Relaxed structures: amorphous SiO2/HfO2 with an oxide layer of 75% Rb and 25% Ba

Each slab has the added oxide between SiO2 below and HfO2 above. Learned potentials melted, quenched and relaxed it. DFT then relaxed only its middle, for up to 12 steps.

A slab (Ba2Hf24O101Rb6Si24), relaxed in r2SCAN:
157
Lattice="10.5 0 0 0 10.5 0 0 0 30" pbc="T T F"
O 8.5 3.417 5.257
O 6.526 1.433 5.775
Si 7.221 2.867 6.176
O 3.839 0.305 6.345
O 5.876 3.805 6.389
Si 9.366 3.855 6.646
Si 5.399 0.698 6.741
O 9.153 5.465 6.798
O 0.466 3.497 6.866
O 6.089 9.77 7.009
O 1.533 9.385 7.196
Si 2.679 0.043 7.492
O 8.234 2.994 7.528
O 3.312 3.668 7.489
O 7.688 7.738 7.587
O 1.906 1.447 7.724
Si 4.943 3.433 7.7
Si 1.785 3.06 7.791
O 5.182 1.82 7.931
Si 8.811 6.591 7.919
O 10.291 7.312 8.111
Si 6.584 8.789 8.176
Si 1.046 8.331 8.375
O 2.461 7.602 8.818
O 5.242 8.067 8.799
O 3.459 9.999 8.838
O 5.672 4.279 8.879
O 8.081 5.749 9.117
O 7.314 9.8 9.225
O 1.367 3.552 9.287
Si 3.756 8.474 9.37
O 0.505 9.265 9.589
Si 6.851 4.906 9.824
O 7.565 3.743 10.69
Si 1.972 3.759 10.789
Si 7.386 9.966 10.838
O 6.234 5.998 10.852
O 7.48 1.105 10.952
Rb 9.578 6.771 11.007
O 3.613 8.332 10.96
Si 10.423 9.721 11.048
O 3.502 4.243 11.132
O 10.43 0.822 11.155
O 8.868 9.307 11.154
O 1.986 2.297 11.452
Si 7.078 2.483 11.617
O 0.946 4.754 11.561
O 5.447 2.621 11.72
O 6.259 9.319 11.656
O 0.731 9.01 12.235
Si 0.768 1.627 12.269
Si 4.44 3.708 12.392
Si 3.452 7.703 12.443
Si 6.099 6.192 12.467
O 2.405 6.482 12.514
Rb 4.333 0.314 12.684
O 10.315 2.747 12.903
O 4.955 7.252 12.894
O 5.428 4.817 13.024
Si 1.198 5.539 12.986
O 7.697 2.566 13.099
O 7.591 6.321 13.12
O 1.507 0.68 13.327
O 10.288 6.235 13.427
O 2.821 8.754 13.444
O 3.595 3.103 13.631
Si 1.348 9.562 13.783
Si 9.064 2.826 13.951
O 1.685 4.708 14.231
Si 8.83 5.949 14.207
O 8.863 4.351 14.476
O 10.424 9.628 14.597
Si 2.632 3.559 14.921
O 9.347 1.856 15.149
O 2.143 9.852 15.357
O 1.704 2.408 15.543
O 8.675 6.752 15.53
Hf 0.452 0.694 15.888
Rb 5.128 6.234 16.014
O 5.241 9.013 15.976
O 3.432 4.082 16.193
Ba 7.743 8.982 16.274
Rb 0.862 7.579 16.503
Hf 3.757 9.943 16.688
O 4.365 1.287 16.779
O 9.605 0.252 17.21
Rb 6.9 1.85 17.271
Rb 9.532 4.503 17.401
O 1.835 0.668 17.467
Hf 2.937 2.468 17.633
O 1.128 5.927 18.453
O 3.531 9.09 18.54
O 1.31 3.287 18.616
O 4.384 6.39 18.699
O 7.638 9.626 18.712
O 4.143 3.715 18.844
O 7.238 4.137 18.811
O 0.401 9.121 18.897
O 7.645 6.902 19.198
Hf 9.407 10.483 19.235
Hf 2.679 5.271 19.302
Hf 1.984 10.25 19.387
O 3.231 1.418 19.507
O 8.971 1.978 19.511
Hf 6.077 5.664 19.478
O 6.085 1.774 20.226
O 0.597 0.945 20.257
Hf 0.485 2.893 20.429
Hf 7.589 3.06 20.446
Hf 7.235 8.505 20.417
Ba 10.447 7.007 20.458
Hf 4.019 8.051 20.481
Hf 4.378 2.618 20.559
O 2.604 6.659 20.685
O 2.269 3.939 20.938
O 5.752 7.006 20.892
O 9.033 9.375 20.942
O 5.606 9.489 20.941
O 9.411 4.146 20.952
O 5.794 4.261 20.996
O 2.535 9.395 21.045
O 0.549 2.942 22.643
O 4.046 2.934 22.645
O 7.543 2.938 22.647
O 0.547 8.192 22.644
O 4.048 8.186 22.636
O 7.548 8.19 22.64
O 0.549 0.218 22.83
O 4.049 0.213 22.838
O 7.55 0.217 22.833
O 0.546 5.469 22.841
O 4.047 5.46 22.832
O 7.549 5.465 22.835
Hf 2.294 4.35 23.127
Hf 5.797 4.345 23.126
Hf 9.298 4.352 23.128
Hf 2.298 9.6 23.122
Hf 5.799 9.599 23.122
Hf 9.299 9.601 23.123
Hf 0.549 1.685 24.225
Hf 4.048 1.683 24.229
Hf 7.549 1.683 24.228
Hf 0.548 6.939 24.229
Hf 4.049 6.933 24.22
Hf 7.549 6.936 24.223
O 5.801 0.536 24.65
O 2.294 2.977 24.601
O 5.794 2.978 24.605
O 9.3 2.977 24.598
O 5.798 5.787 24.646
O 2.3 8.229 24.595
O 5.797 8.228 24.594
O 9.297 8.23 24.596
O 2.297 0.535 24.651
O 9.299 0.535 24.651
O 2.3 5.788 24.652
O 9.296 5.789 24.657

A slab (Ba2Hf24O101Rb6Si24), relaxed in r2SCAN:
157
Lattice="10.5 0 0 0 10.5 0 0 0 29" pbc="T T F"
O 1.021 2.878 5.105
O 8.848 3.365 5.085
O 9.662 0.844 5.235
O 8.934 8.699 5.232
O 3.728 3.622 5.27
O 1.872 5.429 5.292
O 8.555 5.945 5.314
O 5.6 1.878 5.573
Si 10.038 2.383 5.625
O 6.349 4.383 5.567
Si 2.183 3.877 5.7
Si 7.954 4.515 5.831
O 3.03 7.819 5.919
Si 5.149 3.364 6.019
Si 9.135 7.288 6.034
Si 8.817 10.15 5.967
O 4.617 9.996 6.087
O 7.244 10.468 6.084
Si 1.817 6.752 6.247
O 0.26 7.228 6.211
Si 5.798 0.552 6.463
Si 4.233 8.568 6.754
O 5.679 7.827 6.949
O 10.024 2.492 7.253
O 2.139 3.711 7.321
O 8.171 4.303 7.446
O 8.223 7.359 7.393
O 9.385 9.998 7.468
O 4.959 3.397 7.646
O 2.187 6.271 7.758
O 5.723 0.973 8.046
Si 6.803 7.678 8.118
Si 9.48 3.697 8.194
O 0.044 4.913 8.297
O 3.749 8.803 8.268
O 1.15 9.013 8.266
Si 1.66 4.864 8.353
Si 10.202 9.527 8.749
Si 5.348 2.331 8.839
O 6.324 6.38 9.026
Si 2.428 8.739 9.187
O 6.878 8.91 9.163
O 0.16 0.632 9.301
O 9.339 2.933 9.6
O 6.602 2.817 9.716
O 2.33 4.484 9.748
O 4.166 1.991 9.937
O 2.135 7.393 10.057
O 9.592 8.888 10.078
O 2.63 9.874 10.319
Si 10.248 1.798 10.375
Si 5.936 6.179 10.594
Si 6.637 8.934 10.785
O 4.344 6.293 10.889
O 0.83 2.88 11.134
O 5.154 9.503 11.056
Si 6.84 3.233 11.3
Si 2.007 4.012 11.258
O 6.389 4.829 11.291
Si 2.905 6.832 11.353
O 6.681 7.41 11.361
O 9.744 0.815 11.57
Si 4.169 2.019 11.577
Si 3.639 9.659 11.553
Si 9.361 9.698 11.566
O 7.706 9.811 11.571
O 8.198 3.083 12.015
O 3.185 3.233 12.041
O 2.017 5.564 11.977
O 5.638 2.386 12.108
O 3.621 0.62 12.303
O 3.188 8.212 12.293
Rb 9.32 5.597 12.367
O 10.031 8.923 12.729
Rb 0.77 1.458 13.977
Rb 7.847 1.712 14.394
Rb 1.041 7.515 14.629
O 10.428 4.008 14.841
Rb 5.76 5.503 14.814
O 8.53 6.428 14.803
Rb 8.848 9.083 15.312
O 1.547 10.032 15.646
Ba 4.08 9.835 15.769
O 7.482 3.765 15.934
Hf 9.131 5 15.899
O 6.438 0.054 16.013
Ba 1.501 3.37 17.017
O 10.445 1.284 17.334
O 0.115 5.602 17.305
O 2.932 1.185 17.482
O 2.877 5.494 17.614
O 0.212 8.487 17.602
Hf 1.306 10.306 17.622
O 5.625 5.288 17.663
O 2.786 8.55 17.699
O 5.478 8.475 17.662
O 8.132 5.337 17.809
O 8.008 8.56 17.782
O 7.737 1.649 17.883
Hf 6.923 3.555 17.902
Hf 6.815 10.256 17.912
Hf 1.48 6.938 18.162
Hf 6.692 6.925 18.291
O 5.125 3.056 18.641
O 5.192 0.057 19.052
Hf 9.409 1.569 19.122
O 10.406 3.377 19.084
Hf 4.081 5.095 19.142
Hf 3.815 1.599 19.255
Hf 9.499 5.131 19.316
Hf 9.437 8.648 19.284
Hf 4.088 8.658 19.262
O 0.048 10.36 19.397
O 0.1 6.859 19.631
O 5.249 6.872 19.638
O 2.85 3.421 19.694
O 7.926 3.563 19.687
O 2.774 6.902 19.749
O 2.74 10.313 19.73
O 8.041 10.322 19.691
O 8.043 6.916 19.781
O 3.937 1.643 21.388
O 9.184 1.64 21.368
O 3.935 5.141 21.387
O 9.185 5.135 21.372
O 3.938 8.637 21.386
O 9.185 8.641 21.37
O 1.409 1.639 21.575
O 6.656 1.636 21.572
O 1.411 5.135 21.578
O 6.655 5.138 21.565
O 1.411 8.64 21.577
O 6.656 8.636 21.562
Hf 7.775 6.887 21.85
Hf 7.773 10.387 21.849
Hf 2.527 3.387 21.873
Hf 7.773 3.388 21.85
Hf 2.528 6.889 21.87
Hf 2.525 10.39 21.87
Hf 5.192 1.635 22.969
Hf 10.432 1.637 22.958
Hf 5.192 5.137 22.967
Hf 10.436 5.134 22.96
Hf 5.194 8.634 22.965
Hf 10.436 8.638 22.958
O 3.898 3.391 23.347
O 9.142 3.386 23.325
O 3.896 6.888 23.346
O 9.143 6.888 23.324
O 3.896 10.39 23.342
O 9.14 10.393 23.324
O 1.084 3.384 23.394
O 6.34 3.388 23.383
O 1.083 6.887 23.387
O 6.341 6.887 23.381
O 1.082 10.387 23.391
O 6.34 10.381 23.383

A slab (Ba2Hf24O101Rb6Si24), relaxed in r2SCAN:
157
Lattice="10.5 0 0 0 10.5 0 0 0 29" pbc="T T F"
O 0.058 4.29 5.022
O 0.013 8.662 5.014
O 9.067 2.102 5.13
O 8.322 10.027 5.092
O 1.52 6.485 5.264
O 8.272 7.332 5.287
O 6.614 1.457 5.411
O 2.605 4.09 5.387
O 2.578 8.879 5.353
O 8.034 4.657 5.484
Si 9.26 3.594 5.691
Si 1.286 8.006 5.742
Si 9.034 8.709 5.663
Si 8.101 0.973 5.766
Si 1.323 4.971 5.761
O 4.821 10.1 5.777
O 4.25 2.17 5.871
O 4.728 7.453 5.908
O 4.949 4.838 6.209
Si 3.943 8.838 6.204
Si 5.319 1.043 6.267
Si 3.852 3.66 6.299
Si 8.076 6.075 6.291
Si 5.199 6.271 6.914
O 6.773 6.34 7.175
O 9.481 3.463 7.308
O 9.126 8.83 7.288
O 8.233 0.871 7.389
O 1.112 4.947 7.389
O 9.29 6.03 7.372
O 1.049 8.034 7.354
O 3.565 8.89 7.783
O 5.707 0.946 7.857
O 3.523 3.583 7.859
Si 10.117 4.784 8.012
Si 10.39 8.672 8.29
O 4.507 6.543 8.361
Si 7.152 0.854 8.608
O 1.491 1.993 8.636
O 0.224 10.196 8.765
Si 3.876 7.867 9.013
Si 2.742 2.991 9.145
O 7.276 2.228 9.481
Si 0.707 0.968 9.606
O 9.976 4.605 9.583
O 9.964 7.866 9.626
O 7.282 10.12 9.648
O 2.522 7.705 9.876
Rb 7.211 5.868 9.977
O 2.333 4.26 10.08
O 5.105 8.007 10.092
O 3.63 2.103 10.155
O 10.068 1.93 10.265
O 4.215 10.241 10.503
O 1.67 0.492 10.806
Si 9.958 3.478 10.778
Si 7.188 2.61 11.078
Si 3.228 0.875 11.152
Si 9.755 8.044 11.283
Si 4.796 9.009 11.33
Si 7.499 10.12 11.277
O 8.513 3.517 11.463
Si 2.233 7.609 11.482
O 5.992 3.464 11.591
O 8.954 9.494 11.575
Si 2.129 4.463 11.71
O 7.359 1.136 11.845
O 0.812 8.293 11.832
O 0.563 3.918 11.856
O 8.916 6.89 11.915
O 2.173 6.087 11.977
O 6.26 9.27 12
O 3.588 8.288 12.211
O 3.435 0.841 12.704
O 3.029 3.811 12.816
Rb 6.334 6.199 13.255
Rb 0.947 1.916 13.826
Ba 5.221 2.252 13.774
Ba 3.075 5.345 15.099
Rb 8.361 9.153 15.069
Rb 3.562 9.579 15.088
O 5.611 4.261 15.233
O 6.381 0.536 15.327
Rb 8.684 4.519 15.319
O 5.904 7.64 15.448
O 0.851 4.237 15.58
O 1.345 0.544 15.93
Hf 5.734 4.122 17.148
Hf 6.134 0.744 17.18
O 4.691 2.154 17.182
O 4.525 5.804 17.265
Hf 5.802 7.419 17.328
O 7.228 2.697 17.375
O 1.964 6.222 17.376
O 2.915 3.804 17.514
Hf 0.898 4.177 17.487
O 7.077 5.617 17.505
O 10.059 9.099 17.478
O 5.094 9.484 17.505
Hf 0.82 0.329 17.704
O 10.274 2.47 17.82
O 10.01 5.72 17.903
O 2.122 9.17 18.036
O 7.875 0.373 18.152
Hf 0.762 7.556 18.238
O 7.511 7.91 18.375
Hf 8.536 2.303 18.902
Hf 3.643 2.433 18.868
O 2.126 1.238 19.013
Hf 3.277 5.733 18.972
O 4.376 7.529 19.027
Hf 8.382 6.021 19.092
Hf 8.72 9.345 19.168
Hf 3.803 9.428 19.181
O 4.873 4.105 19.341
O 4.894 0.742 19.45
O 10.164 0.21 19.591
O 7.915 4.108 19.572
O 1.764 4.285 19.63
O 9.785 7.662 19.698
O 1.793 7.041 19.884
O 7.452 1.665 20.554
O 9.949 2.367 20.723
O 2.491 9.849 20.773
O 9.738 5.5 20.878
O 7.472 6.588 20.935
O 7.644 9.418 20.991
O 4.056 5.802 21.052
O 4.96 9.176 21.133
Hf 0.849 0.625 21.333
Hf 0.563 3.971 21.297
Hf 5.547 4.283 21.318
Hf 5.989 0.522 21.4
O 4.853 2.361 21.473
Hf 0.455 7.232 21.555
O 10.497 9.201 21.669
O 1.876 2.521 21.824
Hf 6.127 7.705 22.08
Hf 8.547 2.206 22.243
O 1.491 5.427 22.303
O 7.18 3.702 22.365
Hf 8.335 5.514 22.46
Hf 3.335 9.341 22.536
Hf 8.72 9.485 22.702
O 6.057 5.777 22.767
O 2.038 7.755 22.762
O 7.369 0.663 22.909
O 9.868 0.757 22.853
Hf 3.462 2.112 22.906
O 9.643 3.895 22.886
Hf 3.345 6.015 22.866
O 9.419 7.174 22.946
O 4.653 0.422 23.026
O 2.14 0.404 23.066
O 4.424 7.727 23.299
O 3.793 4.062 23.381
O 7.186 8.463 23.473

A slab (Ba2Hf24O101Rb6Si24), relaxed in r2SCAN:
157
Lattice="10.5 0 0 0 10.5 0 0 0 29" pbc="T T F"
O 4.976 3.59 5.035
O 7.311 4.863 5.087
O 5.118 6.359 5.096
O 6.064 8.851 5.147
O 5.819 0.955 5.237
O 8.697 2.614 5.341
O 8.28 0.032 5.368
O 0.345 1.408 5.414
O 3.318 1.573 5.514
Si 5.746 4.946 5.552
Si 4.845 2.131 5.787
O 9.864 5.05 5.845
Si 5.002 7.804 5.825
O 3.46 8.271 5.75
Si 6.719 10.214 5.772
Si 9.296 1.217 5.917
Si 8.514 4.124 5.899
Si 1.825 1.175 6.091
O 1.703 10.051 6.097
O 1.164 7.209 6.302
Si 2.095 8.552 6.577
Si 0.31 5.913 6.876
O 5.679 4.941 7.184
O 5.481 2.404 7.297
O 1.847 2.175 7.38
O 7.958 3.794 7.396
O 5.318 7.782 7.425
O 6.62 9.999 7.41
O 9.252 0.925 7.547
O 1.253 4.799 7.609
Si 6.4 3.652 7.868
O 9.771 6.56 7.902
O 2.117 8.838 8.176
Si 1.799 3.466 8.358
Si 5.643 9.071 8.358
O 8.858 8.914 8.576
O 4.357 10.012 8.676
Si 9.006 0.014 8.86
O 3.161 3.997 9.077
Si 9.475 7.484 9.206
Si 2.916 9.616 9.336
O 6.378 3.756 9.445
O 0.874 2.742 9.526
O 10.327 0.245 9.764
O 2.369 0.564 9.783
O 7.825 0.739 9.762
O 6.264 8.646 9.771
O 8.341 6.537 9.986
Si 0.983 1.254 10.21
O 0.149 7.753 10.203
O 3.89 6.257 10.526
Si 3.301 4.713 10.556
O 2.941 8.7 10.679
Si 6.098 3.867 11.015
Rb 9.762 3.959 11.205
Si 7.504 1.079 11.327
O 4.511 3.855 11.329
O 1.971 4.638 11.382
Si 6.324 8.86 11.366
Si 3.671 7.518 11.518
O 6.815 2.53 11.606
O 6.732 5.251 11.598
Si 7.93 6.407 11.551
O 0.903 1.418 11.82
O 6.486 10.401 11.815
O 7.512 7.955 11.974
O 5.033 8.204 12.061
O 8.836 1.081 12.202
Ba 0.312 7.899 12.605
O 8.969 6.031 12.682
O 2.918 7.166 12.902
Si 10.256 1.109 13.05
Ba 2.314 3.345 13.456
O 0.011 10.222 13.769
O 10.368 2.437 13.933
O 1.224 5.918 14.413
Rb 6.273 6.771 14.429
Si 2.697 6.503 14.451
O 3.874 5.392 14.704
O 4.187 2.458 15.128
Rb 9.375 4.639 15.282
O 2.897 7.741 15.501
Rb 9.747 8.591 16.059
Rb 1.213 1.556 16.224
Hf 4.353 3.972 16.173
O 7.107 8.312 16.441
Rb 6.442 0.931 16.461
O 6.399 4.322 16.51
O 2.426 4.122 16.819
Hf 2.787 8.333 17.392
O 1.38 9.678 17.407
O 4.525 9.226 17.731
O 0.033 6.368 18.008
O 4.744 3.09 18.107
O 0.063 3.312 18.078
Hf 6.34 8.124 18.116
Hf 1.377 4.861 18.29
O 5.528 6.242 18.298
O 2.764 6.565 18.304
O 9.54 10.227 18.413
Hf 6.538 4.189 18.477
O 7.681 2.545 18.815
O 6.588 9.983 19.098
O 8.217 5.008 19.287
O 7.989 7.843 19.335
Hf 0.993 10.155 19.318
O 2.693 1.039 19.375
O 2.611 8.93 19.545
Hf 9.398 3.076 19.621
Hf 9.498 6.51 19.671
Hf 4.366 10.001 19.718
Hf 3.76 2.721 19.788
O 2.753 4.499 19.767
Hf 4.12 6.212 19.76
Hf 8.434 9.75 19.855
O 5.301 4.579 20.246
O 5.078 8.096 20.241
O 10.398 8.461 20.236
O 5.138 1.305 20.318
O 10.407 1.272 20.264
O 0.086 4.795 20.261
O 3.991 2.988 21.89
O 9.242 2.984 21.889
O 3.994 6.481 21.884
O 9.241 6.486 21.884
O 3.991 9.998 21.882
O 9.24 9.996 21.881
O 1.267 2.986 22.088
O 6.517 2.983 22.078
O 1.264 6.483 22.082
O 6.515 6.479 22.085
O 1.264 9.988 22.078
O 6.514 9.983 22.082
Hf 0.148 1.236 22.373
Hf 5.398 1.234 22.37
Hf 0.15 4.733 22.376
Hf 5.398 4.73 22.375
Hf 0.151 8.236 22.369
Hf 5.404 8.232 22.372
Hf 2.735 2.985 23.476
Hf 7.982 2.981 23.471
Hf 2.736 6.483 23.467
Hf 7.987 6.48 23.47
Hf 2.735 9.988 23.466
Hf 7.987 9.985 23.467
O 4.024 1.236 23.844
O 9.273 1.233 23.846
O 4.026 4.735 23.848
O 9.274 4.735 23.844
O 4.028 8.237 23.837
O 9.278 8.237 23.838
O 1.582 1.233 23.899
O 6.831 1.234 23.896
O 1.586 4.737 23.902
O 6.834 4.729 23.9
O 1.589 8.236 23.89
O 6.839 8.231 23.896

A slab (Ba2Hf24O101Rb6Si24), relaxed in r2SCAN:
157
Lattice="10.5 0 0 0 10.5 0 0 0 30" pbc="T T F"
O 4.485 0.013 5.007
O 4.401 7.62 5.069
O 4.502 2.638 5.553
O 2.312 8.982 5.647
Si 3.951 9.093 5.606
O 3.802 5.15 5.749
Si 5.057 1.201 6.004
O 6.688 1.162 6.169
O 2.048 3.235 6.381
Si 3.596 3.694 6.397
Si 4.222 6.594 6.35
O 0.42 6.954 6.784
Si 1.615 8.083 6.856
O 10.227 4.294 7.006
O 8.996 0.065 7.056
O 5.656 6.439 7.093
O 4.698 9.013 7.069
O 8.428 6.353 7.282
O 2.917 7.122 7.265
Si 7.608 0.792 7.485
O 4.47 0.941 7.521
Si 0.862 3.185 7.481
Si 9.959 5.845 7.523
O 0.477 1.61 7.664
O 0.916 9.347 7.657
Si 10.395 0.1 7.918
O 4.059 3.789 7.945
Si 6.963 6.134 7.985
Si 5.059 10.08 8.217
O 6.933 4.547 8.275
O 8.03 2.126 8.356
O 6.671 10.283 8.384
O 1.39 3.783 8.908
Si 7.345 3.297 9.227
O 9.937 6.055 9.167
Si 4.52 3.376 9.426
O 7.182 6.769 9.441
O 10.082 0.008 9.499
O 5.919 2.604 9.64
O 4.34 9.836 9.655
O 3.31 2.432 9.933
Rb 2.546 6.879 10.015
Si 8.704 6.734 10.093
O 8.936 8.307 10.182
Si 1.939 3.201 10.307
O 4.621 4.748 10.303
O 8.291 3.632 10.483
Si 9.903 9.453 10.709
O 0.872 2.237 11.028
O 0.767 8.699 11.146
O 2.337 4.441 11.303
Si 4.304 9.936 11.355
O 8.698 5.978 11.508
Si 3.931 4.683 11.821
O 3.697 0.842 11.935
O 3.148 8.873 11.857
Si 8.631 4.388 11.963
O 5.681 9.53 11.976
O 9.261 10.182 11.993
Rb 6.924 1.367 12.351
O 10.207 4.064 12.437
O 4.397 3.27 12.471
Si 1.671 8.832 12.526
Si 0.572 2.686 12.578
O 4.248 5.898 12.738
O 7.59 3.974 13.049
Si 3.606 1.97 13.12
O 1.056 10.164 13.243
O 2.022 2.534 13.323
Si 9.983 0.093 13.414
O 10.039 1.728 13.372
O 1.506 7.57 13.497
Ba 5.272 7.953 13.999
O 4.349 1.642 14.46
O 9.131 10.193 14.665
Ba 5.508 4.221 14.976
O 3.118 8.976 15.007
Si 1.877 7.974 15.136
Rb 10.112 5.596 15.262
O 7.409 5.563 15.688
O 0.444 8.507 15.678
Rb 8.421 2.486 15.752
Rb 2.004 0.91 15.879
O 2.279 6.608 15.884
O 7.223 8.468 15.996
Hf 9.138 9.075 16.492
O 4.96 6.154 16.684
Rb 5.092 10.246 16.898
Hf 6.922 6.763 17.086
O 8.634 0.341 17.406
O 2.275 4.169 17.356
O 8.954 7.194 17.478
Hf 3.145 5.951 17.586
O 9.481 3.979 17.694
O 6.719 3.358 17.829
O 3.886 1.998 18.006
O 0.878 1.81 18.238
O 10.332 9.133 18.291
O 2.604 10.019 18.419
O 1.173 6.187 18.546
Hf 0.728 4.033 18.577
O 3.801 7.455 18.844
O 6.28 8.402 18.831
Hf 9.893 0.521 18.922
Hf 5.153 3.14 19.022
O 7.03 5.852 19.071
Hf 8.057 4.022 19.214
Hf 10.06 7.213 19.154
Hf 2.593 1.264 19.301
O 4.302 4.974 19.369
O 5.93 1.094 19.848
Hf 2.673 8.66 19.897
O 9.255 2.323 20.001
O 9.8 5.185 20.031
Hf 5.438 6.754 20.108
Hf 6.791 9.832 20.162
O 1.443 3.295 20.36
O 8.774 9.985 20.368
O 6.562 3.448 20.52
O 0.855 8.119 20.5
O 0.916 0.528 20.61
O 3.895 2.439 20.695
O 3.466 10.303 20.825
O 9.059 7.358 21.124
O 6.274 8.278 21.302
O 3.535 7.504 21.431
Hf 0.022 2.174 21.585
Hf 5.649 2.018 21.846
Hf 2.856 3.818 21.874
Hf 10.25 5.725 22.049
O 6.065 5.943 21.978
Hf 10.139 9.135 21.983
O 6.339 0.075 22.169
O 1.794 5.446 22.313
Hf 2.698 0.355 22.548
O 9.887 3.779 22.595
Hf 7.56 7.398 22.63
O 9.846 0.612 22.691
O 1.945 2.283 22.721
O 4.579 3.907 22.823
O 7.367 2.486 22.886
O 1.412 9.41 22.852
O 0.326 7.321 23.1
Hf 2.417 7.479 23.104
O 8.502 9.077 23.247
O 8.623 5.82 23.336
O 4.414 1.097 23.372
Hf 8.136 0.736 23.806
Hf 5.221 5.62 23.846
O 3.534 9.211 23.804
Hf 5.453 9.662 23.785
Hf 8.26 3.863 24.021
O 6.019 7.691 23.956
O 3.467 6.351 24.348
O 6.606 4.621 24.82
O 8.858 2.207 24.925
O 6.693 0.043 24.976

A slab (Ba2Hf24O101Rb6Si24), relaxed in r2SCAN:
157
Lattice="10.5 0 0 0 10.5 0 0 0 30" pbc="T T F"
O 0.985 2.749 5.44
O 1.237 5.369 5.567
O 4.037 5.784 5.638
O 2.121 0.061 5.814
O 10.129 0.573 5.815
O 2.299 7.861 5.792
O 9.185 4.072 6.023
Si 1.067 1.28 6.149
Si 0.334 4.105 6.137
O 6.572 4.59 6.126
Si 2.515 6.272 6.115
O 8.583 8.67 6.119
O 7.373 2.01 6.202
O 6.233 7.219 6.186
Si 5.492 5.781 6.452
Si 7.741 3.559 6.654
Si 1.964 9.177 6.689
Si 9.562 9.841 6.727
O 6.373 9.893 6.659
Si 7.108 8.425 6.818
Si 7.122 0.737 7.217
O 0.416 9.106 7.239
O 8.574 0.166 7.744
O 1.441 1.63 7.718
O 0.587 4.054 7.738
O 2.531 6.176 7.732
O 5.068 5.57 8.012
O 2.905 9.26 8.015
O 7.752 3.458 8.309
O 3.155 3.699 8.283
O 7.347 8.009 8.378
O 6.284 1.317 8.474
Si 1.657 3.068 8.454
Si 3.575 5.255 8.567
Si 7.078 2.431 9.34
Si 2.97 9.328 9.665
Si 7.947 7.998 9.851
O 1.313 3.094 10.033
O 9.033 6.817 9.998
O 8.241 1.668 10.129
O 3.704 5.49 10.134
O 4.496 8.932 10.116
O 8.662 9.421 10.098
O 2.485 0.322 10.152
O 6.086 3.153 10.363
O 2.104 8.274 10.587
Si 8.845 0.35 10.803
O 0.579 5.302 10.913
O 6.748 7.756 10.926
O 10.396 0.678 10.976
Si 9.969 6.38 11.253
Si 1.474 0.78 11.373
Si 5.261 8.25 11.384
Si 1.218 3.806 11.575
Si 3.925 5.382 11.726
O 10.476 7.805 11.917
Si 6.164 3.204 11.979
O 4.497 6.937 12.046
Si 1.49 8.415 12.12
O 8.012 0.178 12.198
O 1.794 2.155 12.162
O 5.112 4.394 12.344
O 2.565 4.64 12.254
O 8.948 5.814 12.41
O 5.575 9.486 12.437
O 1.592 10.026 12.433
O 7.662 3.516 12.482
O 5.792 1.705 12.575
O 10.364 3.621 12.613
Si 6.53 0.257 12.929
Si 8.957 4.332 13.112
O 2.077 7.696 13.428
Rb 8.296 8.058 13.734
Rb 9.722 1.391 14.235
O 6.908 0.084 14.455
Rb 3.254 1.121 14.502
O 8.773 4.362 14.686
O 0.972 9.95 15.271
Hf 2.037 8.395 15.378
O 3.811 8.91 15.842
Rb 0.38 4.487 16.493
Ba 6.66 3.65 16.568
Ba 5.884 10.036 16.638
Rb 9.365 9.739 16.76
O 1.252 7.337 16.908
O 4.77 1.784 16.97
O 8.118 1.871 17.193
Rb 4.635 6.991 17.936
O 6.95 8.518 18.597
O 6.908 5.662 18.683
O 2.512 5.674 18.759
O 9.866 5.743 18.85
O 2.827 0.443 18.909
Hf 4.601 1.706 18.905
O 10.213 3.001 18.859
Hf 0.997 6.991 18.89
O 9.806 8.287 18.879
O 10.085 0.497 18.996
O 6.465 0.641 19.018
Hf 8.401 1.726 19.116
O 5.769 3.279 19.156
O 3.01 2.985 19.267
Hf 8.207 7.123 19.331
Hf 1.27 1.829 19.517
O 1.462 8.53 20.15
O 4.677 8.642 20.154
O 8.165 3.308 20.377
Hf 9.94 4.396 20.428
Hf 2.775 4.641 20.423
Hf 6.503 4.625 20.364
Hf 6.471 9.629 20.366
Hf 9.962 9.604 20.469
Hf 3.079 9.718 20.504
O 8.289 0.47 20.862
O 4.646 0.641 20.916
O 1.145 3.283 20.897
O 4.648 5.418 20.854
O 1.082 5.841 20.89
O 8.173 8.464 20.856
O 1.175 0.477 20.999
O 8.229 5.793 20.951
O 2.924 4.59 22.583
O 6.434 4.595 22.579
O 9.931 4.594 22.585
O 2.926 9.838 22.581
O 6.435 9.842 22.579
O 9.937 9.841 22.575
O 2.929 1.862 22.781
O 6.432 1.866 22.771
O 9.93 1.869 22.773
O 2.939 7.115 22.778
O 6.439 7.118 22.77
O 9.942 7.116 22.778
Hf 1.178 0.748 23.064
Hf 4.682 0.751 23.067
Hf 8.183 0.75 23.06
Hf 1.188 5.999 23.071
Hf 4.688 6.001 23.065
Hf 8.188 6.001 23.066
Hf 2.93 3.333 24.166
Hf 6.433 3.335 24.16
Hf 9.93 3.334 24.166
Hf 2.939 8.584 24.167
Hf 6.441 8.584 24.161
Hf 9.941 8.587 24.162
O 1.182 4.623 24.543
O 4.681 4.625 24.532
O 8.179 4.627 24.538
O 1.183 9.873 24.536
O 4.685 9.875 24.535
O 8.192 9.875 24.53
O 1.176 2.182 24.593
O 4.684 2.186 24.591
O 8.18 2.184 24.589
O 1.193 7.431 24.599
O 4.694 7.434 24.593
O 8.188 7.434 24.591
